Relaxed surfaces of SbNi5Mg5 (P3m1)

Miller indices refer to the conventional cell with roughly a = 4.2 Å, c = 10.4 Å. A slab's termination, or an adsorbate's site, needn't be the most stable one. Unless it was free, the lattice is the bulk crystal's, which may come from another functional.

A (0001) slab (10 Mg, 10 Ni and 2 Sb atoms), relaxed in r2SCAN with the first 12 atoms held:
22
Lattice="4.2759 0 0 -2.138 3.703 0 0 0 33.4456" pbc="T T F"
Ni 2.138 1.234 11.501
Mg 0 0 12.381
Ni 0 2.469 13.326
Mg 2.138 1.234 14.134
Ni 0 0 14.942
Mg 0 2.469 15.9
Sb 0 0 17.545
Ni 0 2.469 18.496
Mg 2.138 1.234 19.291
Ni 0 0 20.146
Mg 0 2.469 21.077
Ni 2.138 1.234 21.886
Sb 0 0 7.212
Ni 0 2.469 8.075
Mg 2.138 1.234 8.883
Ni 0 0 9.766
Mg 0 2.469 10.661
Mg 0 0 22.733
Ni 0 2.469 23.697
Mg 2.138 1.234 24.549
Ni 0 0 25.213
Mg 0 2.469 26.278
